Relaxed surfaces of MgTeO3 (R-3)

Miller indices refer to the conventional cell with roughly a = 5.1 Å, c = 19.2 Å. A slab's termination, or an adsorbate's site, needn't be the most stable one. Unless it was free, the lattice is the bulk crystal's, which may come from another functional.

A (0001) slab (4 Mg, 12 O and 4 Te atoms), relaxed in r2SCAN+rVV10:
20
Lattice="5.0814 0 0 -2.5407 4.4006 0 0 0 24.5885" pbc="T T F"
Te 0 0 7.05
O 1.671 0.001 7.876
O 4.245 1.447 7.876
O 1.706 2.953 7.876
Mg 2.541 1.467 9.037
Mg 0 2.934 9.032
O 0.836 1.449 10.193
O -1.703 2.952 10.193
O 0.868 4.4 10.193
Te 0 0 11.021
Te 0 2.934 13.567
O -0.836 1.484 14.396
O 1.673 2.935 14.396
O -0.837 4.382 14.396
Mg 0 0 15.557
Mg 2.541 1.467 15.552
O 0.836 1.487 16.712
O -1.671 2.933 16.712
O 0.835 4.381 16.712
Te 0 2.934 17.538

A (0001) slab (6 Mg, 18 O and 6 Te atoms), relaxed in r2SCAN+rVV10 with the first 10 atoms held:
30
Lattice="5.0814 0 0 -2.5407 4.4006 0 0 0 30.9151" pbc="T T F"
Te 0 2.934 13.487
O -0.832 1.491 14.305
O 1.666 2.935 14.305
O -0.834 4.376 14.305
Mg 0 0 15.463
Mg 2.541 1.467 15.452
O 0.834 1.492 16.61
O -1.666 2.933 16.61
O 0.832 4.377 16.61
Te 0 2.934 17.428
Te 0 0 7.05
O 1.671 0.001 7.876
O 4.245 1.447 7.876
O 1.706 2.953 7.876
Mg 2.541 1.467 9.037
Mg 0 2.934 9.032
O 0.836 1.449 10.193
O -1.703 2.952 10.193
O 0.868 4.4 10.193
Te 0 0 11.021
Te 2.541 1.467 19.894
O 1.705 0.017 20.722
O 4.214 1.468 20.722
O 1.703 2.915 20.722
Mg 0 0 21.878
Mg 0 2.934 21.883
O 3.377 0.02 23.039
O 0.87 1.466 23.039
O 3.376 2.914 23.039
Te 2.541 1.467 23.865
